Relaxed point defects in Zr5Ti7O24 (Pc)

Each is one defect in a periodic cell, named by the atoms that it adds and removes. Nearby atoms may have rearranged, and its site needn't be the most stable one. Unless it was free, the lattice is the bulk crystal's, which may come from another functional.

One interstitial Be atom (BeO96Ti28Zr20, charge -2, atomic moments summing to 1.8 μB), loosely relaxed in r2SCAN:
145
Lattice="-10.7032 0 0.0163 -5.3497 0 -10.0206 0 -14.3918 0" pbc="T T T"
Zr -16.012 -13.287 -9.96
Zr -10.671 -13.267 -9.967
O -12.445 -7.384 -9.967
O -15.106 -6.939 -9.888
O -9.705 -6.948 -9.906
O -7.058 -7.361 -9.842
O -12.252 -2.444 -9.389
O -6.904 -2.43 -9.401
O -9.526 -11.762 -9.333
O -14.909 -11.719 -9.332
O -11.422 -9.641 -9.216
O -6.091 -9.578 -9.217
O -14.026 -4.829 -9.203
O -8.66 -4.79 -9.237
O -12.24 -12.074 -9.056
O -6.812 -12.032 -8.969
O -14.869 -2.317 -8.99
O -9.514 -2.31 -8.993
O -5.936 -4.713 -8.769
O -8.669 -9.476 -8.697
O -11.26 -4.744 -8.738
O -14.047 -9.33 -8.627
O -13.979 -14.364 -8.542
O -8.616 -14.378 -8.537
O -11.251 -14.32 -8.286
O -5.894 -14.334 -8.302
Ti -12.303 -8.189 -8.207
Ti -9.97 -5.988 -8.211
Ti -4.674 -5.906 -8.226
Ti -7.295 -8.312 -8.092
Zr -12.964 -3.611 -7.801
Zr -7.643 -3.599 -7.81
Zr -5.065 -10.791 -7.75
Zr -10.265 -10.694 -7.711
Ti -12.847 -13.182 -7.613
Ti -7.488 -13.214 -7.593
Be -14.64 -8.37 -7.456
O -5.432 -7.549 -7.484
Ti -10.088 -1.198 -7.489
Ti -4.743 -1.219 -7.493
O -13.709 -7.093 -7.328
O -8.316 -6.945 -7.339
O -10.982 -7.288 -7.188
O -13.996 -11.867 -6.893
O -8.631 -11.915 -6.868
O -11.258 -2.457 -6.832
O -5.905 -2.476 -6.84
O -6.793 -9.589 -6.693
O -12.046 -9.526 -6.698
O -9.403 -4.782 -6.695
O -4.064 -4.827 -6.739
O -13.964 -2.26 -6.568
O -8.606 -2.236 -6.575
O -11.366 -11.989 -6.497
O -6.028 -12.016 -6.451
O -4.17 -9.48 -6.32
O -6.818 -4.819 -6.259
O -9.479 -9.597 -6.152
O -12.203 -4.792 -6.242
O -12.441 -14.081 -5.986
O -7.069 -14.12 -5.997
O -9.774 -0.097 -5.888
O -4.419 -0.113 -5.904
Ti -10.785 -8.366 -5.555
Ti -5.639 -8.3 -5.568
Ti -13.459 -6.041 -5.617
Ti -8.13 -5.991 -5.643
Zr -13.179 -10.756 -5.342
Zr -7.856 -10.8 -5.276
Zr -10.545 -3.715 -5.244
Zr -5.177 -3.725 -5.241
Ti -10.826 -13.168 -5.065
Ti -5.459 -13.207 -5.022
O -4.434 -6.991 -4.855
Zr -13.338 -1.105 -4.935
Zr -7.98 -1.109 -4.923
O -12.452 -7.424 -4.825
O -7.154 -7.377 -4.761
O -9.739 -7.026 -4.796
O -4.275 -11.94 -4.387
O -6.849 -2.654 -4.363
O -12.208 -2.635 -4.352
O -9.629 -11.944 -4.344
O -11.387 -9.592 -4.171
O -6.082 -9.615 -4.174
O -8.748 -4.833 -4.209
O -3.386 -4.846 -4.227
O -6.919 -12.161 -4.01
O -12.259 -12.101 -4.019
O -4.147 -2.363 -3.988
O -9.51 -2.345 -3.991
O -3.272 -9.652 -3.772
O -8.629 -9.667 -3.671
O -11.332 -4.888 -3.72
O -5.966 -4.882 -3.712
O -5.962 -0.076 -3.548
O -11.314 -0.026 -3.539
O -8.591 -0.057 -3.263
O -3.243 -0.055 -3.283
Ti -7.376 -8.432 -3.052
Ti -2.037 -8.402 -3.142
Ti -10.046 -6.102 -3.119
Ti -4.678 -6.123 -3.138
Zr -10.312 -10.745 -2.751
Zr -4.937 -10.744 -2.766
Zr -7.632 -3.719 -2.761
Zr -2.303 -3.718 -2.785
Ti -10.161 -1.184 -2.604
Ti -4.812 -1.217 -2.581
Ti -2.077 -13.172 -2.49
Ti -7.442 -13.157 -2.442
O -3.021 -7.018 -2.351
O -11.091 -7.42 -2.317
O -5.715 -7.432 -2.339
O -8.395 -7.028 -2.344
O -11.317 -2.474 -1.897
O -5.955 -2.507 -1.886
O -3.211 -11.923 -1.809
O -5.869 -12.216 -1.652
O -8.562 -11.904 -1.749
O -6.749 -9.632 -1.663
O -1.4 -9.596 -1.708
O -9.443 -4.851 -1.722
O -4.077 -4.854 -1.73
O -11.261 -12.171 -1.59
O -8.693 -2.428 -1.464
O -3.332 -2.415 -1.479
O -9.52 -9.583 -1.19
O -4.126 -9.616 -1.233
O -6.832 -4.795 -1.199
O -1.466 -4.783 -1.222
O -9.764 -0.327 -0.955
O -4.415 -0.326 -0.954
O -7.102 -14.301 -0.881
O -1.752 -14.273 -0.882
Ti -8.141 -6.046 -0.655
Ti -10.816 -8.332 -0.599
Ti -5.421 -8.348 -0.571
Ti -2.742 -6.045 -0.636
Zr -10.518 -3.571 -0.357
Zr -5.145 -3.635 -0.324
Zr -2.535 -10.637 -0.207
Zr -7.939 -10.574 -0.127
Ti -8.13 -1.235 -0.056
Ti -2.788 -1.225 -0.07

One interstitial Be atom (BeO96Ti28Zr20, charge -1, atomic moments summing to 0.9 μB), loosely relaxed in r2SCAN:
145
Lattice="-10.7032 0 0.0163 -5.3497 0 -10.0206 0 -14.3918 0" pbc="T T T"
Zr -16.015 -13.285 -9.962
Zr -10.673 -13.271 -9.969
O -12.433 -7.372 -9.961
O -15.112 -6.972 -9.877
O -9.704 -6.956 -9.896
O -7.047 -7.358 -9.84
O -12.246 -2.442 -9.393
O -6.898 -2.432 -9.402
O -9.524 -11.766 -9.336
O -14.906 -11.717 -9.336
O -11.419 -9.632 -9.217
O -6.081 -9.565 -9.232
O -14.019 -4.849 -9.192
O -8.655 -4.798 -9.242
O -12.233 -12.065 -9.045
O -6.808 -12.025 -8.962
O -14.859 -2.326 -8.985
O -9.505 -2.32 -8.985
O -5.929 -4.721 -8.772
O -8.665 -9.479 -8.705
O -11.256 -4.736 -8.738
O -14.045 -9.322 -8.628
O -13.979 -14.369 -8.54
O -8.617 -14.382 -8.537
O -11.255 -14.32 -8.284
O -5.895 -14.333 -8.302
Ti -12.31 -8.192 -8.207
Ti -9.968 -5.975 -8.21
Ti -4.67 -5.891 -8.221
Ti -7.307 -8.314 -8.099
Zr -5.068 -10.793 -7.752
Zr -12.958 -3.598 -7.806
Zr -7.649 -3.59 -7.811
Zr -10.271 -10.702 -7.719
Ti -12.851 -13.186 -7.612
Ti -7.49 -13.216 -7.592
Be -14.649 -8.365 -7.46
O -5.436 -7.526 -7.484
Ti -10.09 -1.195 -7.49
Ti -4.747 -1.221 -7.494
O -13.708 -7.094 -7.313
O -8.318 -6.95 -7.337
O -10.983 -7.287 -7.199
O -14.004 -11.867 -6.896
O -8.636 -11.912 -6.871
O -11.265 -2.456 -6.835
O -5.913 -2.479 -6.842
O -6.794 -9.583 -6.702
O -12.055 -9.512 -6.689
O -9.406 -4.782 -6.693
O -4.076 -4.847 -6.726
O -13.976 -2.274 -6.559
O -8.617 -2.243 -6.565
O -11.376 -11.978 -6.489
O -6.033 -12.01 -6.445
O -4.179 -9.475 -6.323
O -6.824 -4.818 -6.263
O -9.484 -9.59 -6.159
O -12.21 -4.801 -6.245
O -12.444 -14.076 -5.983
O -7.07 -14.115 -5.994
O -9.776 -0.097 -5.889
O -4.422 -0.117 -5.905
Ti -8.131 -5.985 -5.651
Ti -10.778 -8.37 -5.571
Ti -5.64 -8.298 -5.566
Ti -13.448 -6.048 -5.619
Zr -13.18 -10.767 -5.347
Zr -7.849 -10.805 -5.284
Zr -10.538 -3.704 -5.246
Zr -5.182 -3.72 -5.24
Ti -10.826 -13.168 -5.066
Ti -5.457 -13.209 -5.022
O -4.414 -7.001 -4.851
Zr -13.34 -1.108 -4.938
Zr -7.98 -1.108 -4.922
O -12.446 -7.397 -4.784
O -7.147 -7.366 -4.776
O -9.748 -7.029 -4.792
O -4.267 -11.941 -4.392
O -6.847 -2.655 -4.361
O -12.205 -2.638 -4.356
O -9.621 -11.944 -4.35
O -11.38 -9.57 -4.166
O -6.078 -9.612 -4.175
O -3.37 -4.863 -4.236
O -8.743 -4.837 -4.206
O -6.905 -12.151 -4.002
O -12.245 -12.088 -4.008
O -4.14 -2.377 -3.979
O -9.506 -2.347 -3.985
O -3.269 -9.644 -3.774
O -8.627 -9.661 -3.68
O -11.322 -4.886 -3.718
O -5.96 -4.886 -3.713
O -5.962 -0.074 -3.546
O -11.313 -0.021 -3.539
O -8.592 -0.055 -3.263
O -3.242 -0.059 -3.283
Ti -7.376 -8.436 -3.064
Ti -2.044 -8.413 -3.141
Ti -10.041 -6.094 -3.124
Ti -4.682 -6.129 -3.143
Zr -10.313 -10.758 -2.763
Zr -4.947 -10.754 -2.773
Zr -7.632 -3.718 -2.761
Zr -2.301 -3.713 -2.786
Ti -10.16 -1.179 -2.605
Ti -4.814 -1.218 -2.581
Ti -2.079 -13.174 -2.49
Ti -7.444 -13.155 -2.442
O -11.077 -7.409 -2.301
O -5.708 -7.434 -2.344
O -3.017 -7.051 -2.327
O -8.391 -7.028 -2.345
O -11.324 -2.472 -1.902
O -5.959 -2.511 -1.888
O -8.569 -11.898 -1.753
O -3.219 -11.927 -1.813
O -6.763 -9.621 -1.664
O -1.406 -9.586 -1.708
O -9.446 -4.857 -1.714
O -4.074 -4.871 -1.736
O -11.272 -12.157 -1.579
O -5.881 -12.207 -1.639
O -8.7 -2.433 -1.459
O -3.337 -2.426 -1.472
O -9.53 -9.569 -1.196
O -4.137 -9.625 -1.239
O -6.832 -4.803 -1.198
O -1.468 -4.787 -1.222
O -9.766 -0.33 -0.953
O -4.416 -0.333 -0.953
O -7.106 -14.299 -0.881
O -1.753 -14.273 -0.883
Ti -8.137 -6.045 -0.659
Ti -10.808 -8.333 -0.608
Ti -5.417 -8.349 -0.582
Ti -2.738 -6.044 -0.635
Zr -10.521 -3.558 -0.364
Zr -5.14 -3.632 -0.329
Zr -2.538 -10.649 -0.215
Zr -7.937 -10.579 -0.125
Ti -8.13 -1.234 -0.057
Ti -2.786 -1.226 -0.07

One interstitial Be atom (BeO96Ti28Zr20, charge +1, atomic moments summing to 0.9 μB), loosely relaxed in r2SCAN:
145
Lattice="-10.7032 0 0.0163 -5.3497 0 -10.0206 0 -14.3918 0" pbc="T T T"
Zr -10.67 -13.265 -9.995
Zr -15.984 -13.236 -9.935
O -7.061 -7.356 -9.86
O -12.395 -7.331 -9.819
O -15.093 -7.017 -9.838
O -9.746 -7.032 -9.842
O -9.509 -11.787 -9.355
O -12.216 -2.412 -9.41
O -6.867 -2.436 -9.399
O -14.865 -11.724 -9.29
O -11.382 -9.523 -9.225
O -6.013 -9.521 -9.196
O -14.051 -4.82 -9.232
O -8.702 -4.844 -9.231
O -6.834 -12.05 -8.99
O -14.813 -2.331 -8.953
O -9.469 -2.348 -8.964
O -12.145 -12.008 -8.941
O -8.635 -9.534 -8.769
O -11.282 -4.736 -8.75
O -13.957 -9.489 -8.724
O -5.929 -4.727 -8.746
O -13.924 -14.384 -8.511
O -8.556 -0.038 -8.492
O -11.217 -14.293 -8.278
O -5.86 -14.308 -8.282
Ti -7.385 -8.295 -8.195
Ti -10.072 -6.021 -8.184
Ti -4.691 -6.01 -8.188
Ti -12.68 -8.284 -8.145
Zr -12.998 -3.557 -7.883
Zr -7.655 -3.608 -7.859
Zr -10.308 -10.696 -7.783
Zr -4.889 -10.594 -7.707
Ti -12.816 -13.197 -7.583
Ti -7.465 -13.183 -7.586
Ti -10.089 -1.204 -7.514
Ti -4.761 -1.211 -7.498
O -5.736 -7.32 -7.381
O -13.738 -6.966 -7.359
O -11.067 -7.336 -7.306
O -8.42 -6.996 -7.345
O -13.957 -11.858 -6.877
O -8.625 -11.898 -6.895
O -6.79 -9.55 -6.752
O -11.328 -2.397 -6.838
O -5.982 -2.414 -6.827
O -12.098 -9.536 -6.713
O -9.494 -4.855 -6.714
O -4.134 -4.871 -6.693
O -5.973 -11.94 -6.464
O -8.715 -2.361 -6.507
O -14.054 -2.347 -6.514
O -11.347 -11.953 -6.412
O -6.897 -4.773 -6.261
O -12.215 -4.742 -6.281
O -9.505 -9.577 -6.213
O -4.095 -9.388 -6.16
O -12.419 -14.047 -5.928
O -7.054 -14.044 -5.931
O -9.748 -0.126 -5.904
O -4.4 -0.111 -5.907
Ti -5.763 -8.255 -5.694
Ti -8.166 -5.982 -5.693
Ti -13.451 -5.929 -5.704
Ti -10.788 -8.379 -5.634
Zr -13.076 -10.904 -5.313
Zr -7.826 -10.812 -5.316
Zr -5.188 -3.672 -5.27
Zr -10.523 -3.637 -5.282
Ti -5.414 -13.163 -5.075
Ti -10.752 -13.211 -5.042
Be -3.418 -8.417 -5.021
Zr -13.339 -1.143 -4.978
Zr -7.979 -1.143 -4.988
O -12.656 -7.546 -4.926
O -7.164 -7.332 -4.783
O -4.398 -7.17 -4.823
O -9.816 -7.034 -4.809
O -9.513 -11.984 -4.373
O -4.161 -11.929 -4.393
O -12.17 -2.623 -4.335
O -6.816 -2.62 -4.335
O -11.309 -9.543 -4.158
O -6.061 -9.549 -4.212
O -8.733 -4.855 -4.212
O -3.368 -4.891 -4.229
O -9.471 -2.378 -3.951
O -4.111 -2.397 -3.957
O -12.096 -12.06 -3.907
O -6.772 -12.054 -3.949
O -3.206 -9.527 -3.853
O -11.318 -4.895 -3.752
O -8.606 -9.674 -3.714
O -5.938 -4.895 -3.747
O -11.214 -14.378 -3.481
O -5.851 -14.36 -3.486
O -8.513 -0.099 -3.285
O -3.158 -0.106 -3.286
Ti -7.403 -8.418 -3.103
Ti -4.678 -6.101 -3.139
Ti -10.021 -6.043 -3.142
Ti -1.867 -8.357 -3.025
Zr -10.294 -10.835 -2.804
Zr -4.988 -10.795 -2.848
Zr -7.628 -3.697 -2.767
Zr -2.285 -3.7 -2.782
Ti -10.136 -1.227 -2.553
Ti -4.781 -1.217 -2.575
Ti -7.415 -13.199 -2.493
Ti -2.055 -13.224 -2.46
O -11.033 -7.389 -2.291
O -5.713 -7.411 -2.323
O -8.379 -7.045 -2.292
O -3.002 -7.038 -2.34
O -11.301 -2.51 -1.878
O -5.943 -2.505 -1.892
O -8.627 -11.986 -1.79
O -3.275 -11.975 -1.846
O -1.424 -9.571 -1.665
O -6.798 -9.541 -1.671
O -9.436 -4.866 -1.707
O -4.096 -4.894 -1.719
O -11.352 -12.077 -1.479
O -6.003 -12.052 -1.516
O -8.677 -2.422 -1.452
O -3.33 -2.448 -1.446
O -4.188 -9.625 -1.298
O -9.531 -9.63 -1.231
O -6.83 -4.812 -1.209
O -1.486 -4.815 -1.217
O -7.081 -14.271 -0.889
O -1.722 -14.288 -0.878
O -9.744 -0.318 -0.93
O -4.381 -0.331 -0.94
Ti -5.397 -8.379 -0.654
Ti -10.731 -8.392 -0.582
Ti -8.093 -6.047 -0.632
Ti -2.757 -6.047 -0.647
Zr -2.51 -10.761 -0.256
Zr -10.499 -3.621 -0.302
Zr -5.134 -3.617 -0.332
Zr -7.85 -10.717 -0.231
Ti -8.123 -1.204 -0.067
Ti -2.754 -1.226 -0.053

One interstitial F atom (FO96Ti28Zr20, charge -1), loosely relaxed in r2SCAN:
145
Lattice="-10.7032 0 0.0163 -5.3497 0 -10.0206 0 -14.3918 0" pbc="T T T"
Zr -10.689 -13.228 -10.01
Zr -15.911 -13.263 -9.924
O -12.395 -7.318 -9.811
O -7.056 -7.317 -9.804
O -15.096 -7.021 -9.825
O -9.751 -7.035 -9.815
O -14.914 -11.615 -9.396
O -12.228 -2.387 -9.441
O -6.868 -2.447 -9.389
O -9.482 -11.801 -9.349
O -11.374 -9.518 -9.217
O -6.043 -9.505 -9.229
O -8.701 -4.856 -9.208
O -14.05 -4.818 -9.151
O -6.774 -12.027 -8.955
O -9.477 -2.343 -8.952
O -14.035 -13.995 -8.946
O -12.157 -12.004 -8.945
O -14.805 -2.287 -8.925
O -8.607 -9.548 -8.758
O -13.959 -9.485 -8.726
O -11.285 -4.709 -8.731
O -5.924 -4.734 -8.727
O -8.539 -0.057 -8.445
O -11.219 -14.28 -8.285
O -5.858 -14.337 -8.273
Ti -7.381 -8.32 -8.158
Ti -10.083 -6.003 -8.165
Ti -12.694 -8.305 -8.141
Ti -4.722 -6.036 -8.143
Zr -12.993 -3.48 -7.872
Zr -10.317 -10.703 -7.79
Zr -4.976 -10.662 -7.793
Zr -7.687 -3.621 -7.849
Ti -12.854 -13.252 -7.575
Ti -7.458 -13.155 -7.568
Ti -4.814 -1.252 -7.475
Ti -10.096 -1.191 -7.511
O -5.713 -7.386 -7.318
O -11.057 -7.328 -7.295
O -13.736 -7.012 -7.331
O -8.397 -7.006 -7.319
F -13.301 -0.974 -7.321
O -13.987 -11.919 -6.926
O -8.629 -11.888 -6.887
O -11.328 -2.425 -6.835
O -6.08 -2.382 -6.819
O -12.124 -9.504 -6.696
O -6.781 -9.516 -6.71
O -9.511 -4.884 -6.688
O -4.297 -5.087 -6.574
O -6.004 -11.964 -6.471
O -11.361 -11.941 -6.457
O -8.756 -2.385 -6.507
O -12.296 -4.743 -6.273
O -3.599 -2.709 -6.327
O -9.523 -9.576 -6.222
O -4.162 -9.592 -6.206
O -6.928 -4.751 -6.248
O -7.088 -14.047 -5.926
O -4.475 -0.166 -5.892
O -9.796 -0.135 -5.894
O -12.473 -13.888 -5.739
Ti -13.464 -6.023 -5.659
Ti -5.424 -8.35 -5.63
Ti -10.785 -8.345 -5.624
Ti -8.108 -6.042 -5.646
Zr -13.164 -10.824 -5.345
Zr -7.836 -10.76 -5.319
Zr -10.543 -3.674 -5.285
Zr -5.198 -3.683 -5.275
Ti -5.443 -13.163 -5.058
Zr -13.404 -1.201 -5.102
Ti -10.794 -13.162 -5.043
Zr -7.992 -1.172 -5.022
O -12.433 -7.364 -4.809
O -7.078 -7.362 -4.812
O -9.739 -7.051 -4.791
O -4.373 -7.114 -4.761
O -4.187 -11.958 -4.404
O -9.544 -11.921 -4.376
O -12.158 -2.563 -4.334
O -6.81 -2.608 -4.32
O -11.343 -9.516 -4.181
O -6.014 -9.547 -4.195
O -8.711 -4.88 -4.188
O -3.345 -4.9 -4.182
O -6.797 -12.05 -3.97
O -9.462 -2.412 -3.962
O -12.114 -11.984 -3.886
O -4.087 -2.41 -3.885
O -3.223 -9.668 -3.741
O -8.593 -9.628 -3.721
O -11.301 -4.855 -3.733
O -5.947 -4.892 -3.699
O -5.807 -14.324 -3.467
O -11.155 -14.292 -3.423
O -8.489 -0.114 -3.325
O -3.097 -0.137 -3.317
Ti -2.028 -8.377 -3.173
Ti -7.382 -8.365 -3.131
Ti -10.044 -6.059 -3.124
Ti -4.672 -6.079 -3.133
Zr -10.344 -10.808 -2.803
Zr -4.952 -10.782 -2.831
Zr -7.637 -3.688 -2.764
Zr -2.302 -3.655 -2.793
Ti -10.155 -1.245 -2.605
Ti -4.74 -1.197 -2.554
Ti -7.424 -13.199 -2.528
Ti -2.034 -13.221 -2.493
O -11.07 -7.371 -2.3
O -5.708 -7.394 -2.301
O -3.025 -7.066 -2.28
O -8.374 -7.027 -2.281
O -11.311 -2.508 -1.873
O -5.93 -2.487 -1.894
O -8.637 -11.997 -1.805
O -3.278 -11.993 -1.838
O -6.797 -9.515 -1.678
O -1.437 -9.528 -1.698
O -9.467 -4.879 -1.669
O -4.107 -4.89 -1.685
O -11.36 -12.049 -1.454
O -6.027 -12.02 -1.51
O -8.695 -2.433 -1.444
O -3.331 -2.432 -1.408
O -9.543 -9.593 -1.251
O -4.186 -9.633 -1.25
O -6.863 -4.789 -1.179
O -1.505 -4.793 -1.206
O -7.021 -14.314 -0.981
O -9.757 -0.343 -1.015
O -1.701 -14.278 -0.861
O -4.344 -0.294 -0.917
Ti -10.763 -8.36 -0.64
Ti -5.401 -8.365 -0.648
Ti -8.116 -6.038 -0.593
Ti -2.748 -6.045 -0.637
Zr -2.463 -10.758 -0.29
Zr -10.509 -3.604 -0.297
Zr -5.151 -3.591 -0.333
Zr -7.853 -10.716 -0.25
Ti -8.136 -1.126 -0.108
Ti -2.733 -1.189 -0.032

One interstitial F atom (FO96Ti28Zr20, charge +1), loosely relaxed in r2SCAN:
145
Lattice="-10.7032 0 0.0163 -5.3497 0 -10.0206 0 -14.3918 0" pbc="T T T"
Zr -10.697 -13.266 -10
O -12.426 -7.355 -9.823
O -7.064 -7.377 -9.828
O -15.113 -7.048 -9.814
O -9.771 -7.048 -9.835
O -14.865 -11.832 -9.357
O -9.508 -11.798 -9.36
O -12.249 -2.467 -9.384
O -6.9 -2.468 -9.424
O -11.41 -9.539 -9.238
O -6.044 -9.544 -9.242
O -14.055 -4.866 -9.221
O -8.706 -4.87 -9.233
O -12.182 -12.036 -8.979
O -6.81 -12.015 -8.961
O -14.849 -2.375 -8.956
O -9.511 -2.349 -8.966
O -13.986 -9.564 -8.756
O -8.627 -9.534 -8.751
O -11.284 -4.762 -8.743
O -5.932 -4.777 -8.734
O -13.889 -0.082 -8.465
O -8.545 -0.062 -8.49
O -11.21 -14.309 -8.284
O -5.849 -14.308 -8.328
Ti -12.747 -8.345 -8.162
Ti -10.076 -6.043 -8.182
Ti -4.699 -6.041 -8.165
Ti -7.353 -8.34 -8.148
Zr -7.651 -3.634 -7.853
Zr -10.302 -10.667 -7.831
Zr -4.981 -10.74 -7.821
Zr -13.02 -3.637 -7.831
Ti -12.852 -13.181 -7.585
Ti -7.472 -13.19 -7.579
Ti -10.124 -1.215 -7.496
Ti -4.769 -1.215 -7.527
O -11.066 -7.361 -7.331
O -5.719 -7.355 -7.315
O -13.755 -7.028 -7.316
O -8.397 -7.029 -7.348
O -13.998 -11.9 -6.887
O -8.644 -11.923 -6.884
O -5.983 -2.435 -6.859
O -11.336 -2.416 -6.755
O -12.15 -9.502 -6.715
O -6.783 -9.526 -6.725
O -9.442 -4.888 -6.73
O -4.095 -4.869 -6.721
O -6.028 -11.979 -6.463
O -11.367 -11.92 -6.516
O -14.068 -2.369 -6.511
O -8.728 -2.389 -6.512
O -12.195 -4.816 -6.272
O -6.861 -4.793 -6.266
O -9.529 -9.59 -6.227
O -4.189 -9.599 -6.245
O -7.052 -14.109 -5.964
O -12.43 -14.016 -5.924
O -9.758 -0.104 -5.906
O -4.401 -0.128 -5.903
Ti -10.792 -8.352 -5.654
Ti -5.433 -8.368 -5.656
Ti -8.06 -6.074 -5.677
Ti -13.437 -6.04 -5.652
Zr -13.215 -10.752 -5.33
Zr -7.835 -10.782 -5.334
Zr -10.444 -3.763 -5.344
Zr -5.164 -3.67 -5.3
Ti -10.752 -13.07 -5.189
Ti -5.456 -13.178 -5.054
Zr -8 -1.168 -5
Zr -2.686 -1.112 -5.028
O -12.43 -7.36 -4.808
O -7.071 -7.389 -4.821
O -9.735 -7.076 -4.833
O -4.39 -7.073 -4.825
F -12.359 -2.897 -4.469
O -9.569 -11.913 -4.392
O -4.244 -11.945 -4.381
O -6.799 -2.622 -4.362
O -6.047 -9.573 -4.23
O -11.391 -9.54 -4.214
O -8.678 -4.939 -4.23
O -3.357 -4.9 -4.208
O -6.851 -12.087 -3.968
O -12.191 -12.013 -3.98
O -4.123 -2.369 -3.975
O -9.406 -2.532 -3.933
O -11.477 -0.964 -3.856
O -8.625 -9.645 -3.731
O -3.283 -9.628 -3.742
O -11.26 -4.871 -3.74
O -5.935 -4.877 -3.746
O -5.888 -14.371 -3.478
O -11.117 -14.064 -3.348
O -8.542 -0.173 -3.282
O -3.188 -0.055 -3.324
Ti -7.399 -8.394 -3.16
Ti -2.041 -8.385 -3.168
Ti -10.035 -6.107 -3.153
Ti -4.698 -6.108 -3.171
Zr -10.368 -10.774 -2.829
Zr -5.023 -10.776 -2.816
Zr -7.636 -3.719 -2.822
Zr -2.335 -3.826 -2.663
Ti -4.805 -1.236 -2.58
Ti -7.464 -13.232 -2.501
Ti -2.168 -13.117 -2.51
Ti -10.084 -1.361 -2.53
O -11.069 -7.406 -2.313
O -5.729 -7.404 -2.327
O -8.388 -7.078 -2.3
O -3.047 -7.064 -2.307
O -11.32 -2.635 -1.903
O -5.968 -2.511 -1.89
O -8.708 -12.029 -1.838
O -3.372 -11.936 -1.825
O -6.802 -9.558 -1.713
O -1.456 -9.532 -1.713
O -9.451 -4.922 -1.706
O -4.082 -4.892 -1.721
O -6.089 -12.057 -1.506
O -11.459 -12.013 -1.497
O -8.711 -2.471 -1.453
O -3.347 -2.457 -1.459
O -9.563 -9.646 -1.247
O -4.217 -9.611 -1.243
O -1.492 -4.907 -1.186
O -6.846 -4.827 -1.216
O -7.122 -14.303 -0.886
O -1.786 -14.277 -0.935
O -9.781 -0.397 -0.898
O -4.407 -0.338 -0.948
Ti -5.458 -8.379 -0.663
Ti -10.77 -8.371 -0.645
Ti -8.105 -6.055 -0.644
Ti -2.797 -6.128 -0.61
Zr -7.881 -10.771 -0.293
Zr -2.505 -10.72 -0.274
Zr -10.5 -3.673 -0.298
Zr -5.164 -3.62 -0.325
Ti -2.776 -1.218 -0.052
Zr -10.717 -13.271 -0.021
Ti -8.136 -1.236 -0.03
